Relaxed structures: YRu6P4

One point defect at a time was put into YRu6P4: P vacancy (9-fold site); Ru vacancy (11-fold site); P-on-Ru antisite (11-fold site). The perfect cell has 33 atoms. Its lattice was held, and the atoms relaxed.

YRu6P4 (P-6m2), relaxed in PBEsol:
{"group": "P-6m2", "cell": {"a": 6.861, "c": 3.699}, "sites": [["P", "1c", "1/3", "2/3", 0], ["P", "3k", 0.3807, 0.1904, 0.5], ["Ru", "3j", 0.535, 0.0701, 0], ["Ru", "3k", 0.1995, 0.3991, 0.5], ["Y", "1a", 0, 0, 0]]}

A neutral P vacancy (9-fold site) in YRu6P4 (P-6m2), 33-atom cell, relaxed in r2SCAN:
{"group": "R32", "cell": {"a": 11.954, "c": 11.146}, "sites": [["P", "6c", 0, 0, 0.3191], ["P", "9e", 0, 0.4794, 0.5], ["P", "18f", 0.0031, 0.4783, 0.1705], ["Ru", "9d", 0, 0.212, 0], ["Ru", "9e", 0, 0.8677, 0.5], ["Ru", "18f", 0.0004, 0.867, 0.1438], ["Ru", "18f", 0.0038, 0.1989, 0.327], ["Y", "9d", 0, 0.6563, 0]]}

A neutral P vacancy (9-fold site) in YRu6P4 (P-6m2), 33-atom cell, relaxed in PBEsol:
{"group": "R32", "cell": {"a": 11.884, "c": 11.096}, "sites": [["P", "6c", 0, 0, 0.18], ["P", "9d", 0, 0.4785, 0], ["P", "18f", 0.003, 0.4769, 0.6698], ["Ru", "9d", 0, 0.8679, 0], ["Ru", "9e", 0, 0.21, 0.5], ["Ru", "18f", 0.0007, 0.8678, 0.6452], ["Ru", "18f", 0.0027, 0.1991, 0.8279], ["Y", "9e", 0, 0.6568, 0.5]]}

A neutral Ru vacancy (11-fold site) in YRu6P4 (P-6m2), 33-atom cell, relaxed in r2SCAN:
32
Lattice="3.4509 5.9772 -3.7152 3.4509 -5.9772 -3.7152 -6.9019 0 -3.7152" pbc="T T T"
Ru -2.037 2.763 -7.463
Ru 1.305 -3.147 -7.433
P 3.452 -2.026 -7.382
Y 0.08 0.066 -7.447
Ru 3.491 0.382 -7.398
Ru -3.44 -3.608 -5.737
Ru -2.048 -1.183 -5.728
P -1.459 -4.875 -5.624
P 1.465 -4.861 -5.562
P 0.015 -2.264 -5.618
Ru -4.822 -1.211 -5.569
Ru 2.088 -1.196 -5.577
P 4.954 1.125 -5.573
P -1.96 1.162 -5.584
P 1.983 1.15 -5.563
Ru 0.026 2.379 -5.563
P 3.446 3.685 -5.582
Ru -1.338 4.757 -5.573
Ru 1.404 4.766 -5.582
P -4.934 1.119 -5.528
P -3.41 3.7 -5.522
Ru 3.451 -3.612 -5.417
Ru 4.855 -1.194 -5.408
Ru -1.414 -3.219 -3.809
P -3.421 -1.976 -3.763
Ru 1.285 -3.163 -3.71
P 3.337 -1.927 -3.715
Y -0.012 0.007 -3.715
Ru -3.524 0.443 -3.712
Ru 3.382 0.469 -3.72
Y 3.433 5.875 -3.699
Ru 2.08 2.834 -3.622

A neutral Ru vacancy (11-fold site) in YRu6P4 (P-6m2), 33-atom cell, relaxed in PBEsol:
32
Lattice="3.4306 5.942 -3.6988 3.4306 -5.942 -3.6988 -6.8613 0 -3.6988" pbc="T T T"
Ru 1.304 -3.135 -7.399
P 3.433 -2.011 -7.351
Y 0.078 0.067 -7.412
Ru 3.461 0.383 -7.372
Ru -2.032 2.753 -7.423
Ru -3.419 -3.583 -5.696
Ru -2.038 -1.177 -5.689
P -1.441 -4.833 -5.6
P 0.011 -2.268 -5.594
P -1.966 1.162 -5.557
P 3.424 3.649 -5.555
Ru 1.393 4.739 -5.557
P 1.442 -4.821 -5.539
Ru -4.796 -1.201 -5.547
Ru 2.073 -1.188 -5.549
P -4.892 1.125 -5.502
P 4.91 1.126 -5.548
P 1.983 1.152 -5.541
Ru 0.023 2.367 -5.539
P -3.396 3.664 -5.496
Ru -1.335 4.732 -5.548
Ru 3.431 -3.589 -5.408
Ru 4.824 -1.19 -5.4
Ru -1.398 -3.195 -3.786
Ru 1.288 -3.151 -3.694
P -3.403 -1.968 -3.745
P 3.341 -1.929 -3.699
Y -0.012 0.007 -3.699
Ru -3.494 0.439 -3.698
Ru 3.373 0.46 -3.704
Y 3.411 5.841 -3.684
Ru 2.068 2.808 -3.612

A neutral P-on-Ru antisite (11-fold site) in YRu6P4 (P-6m2), 33-atom cell, relaxed in r2SCAN:
33
Lattice="3.4509 5.9772 -3.7152 3.4509 -5.9772 -3.7152 -6.9019 0 -3.7152" pbc="T T T"
Ru -1.975 -1.289 -8.965
Ru -2.016 2.733 -7.486
P -1.515 -3.11 -7.43
Ru 1.208 -3.126 -7.434
P 3.451 -2.028 -7.38
Y 0.102 0.103 -7.446
Ru 3.527 0.38 -7.375
Ru -3.322 -3.622 -5.896
Ru -2.006 -1.229 -5.812
Ru 2.093 -1.182 -5.625
P -4.956 1.046 -5.606
P -1.917 1.135 -5.604
P 5.006 1.094 -5.573
P 1.991 1.161 -5.561
P -3.323 3.709 -5.628
P 3.441 3.672 -5.585
Ru -1.309 4.741 -5.573
Ru 1.413 4.757 -5.603
P -1.423 -4.954 -5.517
P 1.51 -4.884 -5.542
P 0.067 -2.208 -5.54
Ru -4.832 -1.221 -5.521
Ru 0.038 2.376 -5.543
Ru 3.512 -3.626 -5.334
Ru -1.452 -3.221 -3.843
P -3.42 -1.974 -3.766
Ru 1.251 -3.129 -3.704
P 3.121 -1.802 -3.715
Y -0.029 0.017 -3.715
Ru -3.591 0.517 -3.712
Ru 3.335 0.481 -3.726
Y 3.412 5.838 -3.7
Ru 2.064 2.868 -3.587

A neutral P-on-Ru antisite (11-fold site) in YRu6P4 (P-6m2), 33-atom cell, relaxed in PBEsol:
33
Lattice="3.4306 5.942 -3.6988 3.4306 -5.942 -3.6988 -6.8613 0 -3.6988" pbc="T T T"
P -1.518 -3.085 -7.398
Ru 1.199 -3.108 -7.399
Y 0.077 0.086 -7.405
Ru 3.495 0.368 -7.353
Ru -2.002 2.731 -7.442
P 3.436 -2.017 -7.349
Ru -3.314 -3.589 -5.793
Ru -2.013 -1.212 -5.707
Ru 2.075 -1.176 -5.593
P -4.916 1.059 -5.595
P -1.933 1.133 -5.566
P 3.419 3.642 -5.556
P -3.314 3.681 -5.613
Ru 1.397 4.736 -5.583
P -1.414 -4.912 -5.483
P 1.482 -4.835 -5.53
P 0.056 -2.214 -5.501
Ru -4.805 -1.209 -5.503
P 4.964 1.095 -5.548
P 1.986 1.16 -5.54
Ru 0.028 2.365 -5.513
Ru -1.309 4.717 -5.548
Ru 3.473 -3.592 -5.389
Ru 4.882 -1.278 -5.303
Ru -1.41 -3.202 -3.795
Ru 1.284 -3.155 -3.682
P -3.396 -1.967 -3.747
P 3.136 -1.811 -3.699
Y -0.019 0.011 -3.699
Ru -3.57 0.515 -3.697
Ru 3.374 0.466 -3.715
Y 3.394 5.833 -3.691
Ru 2.068 2.822 -3.602
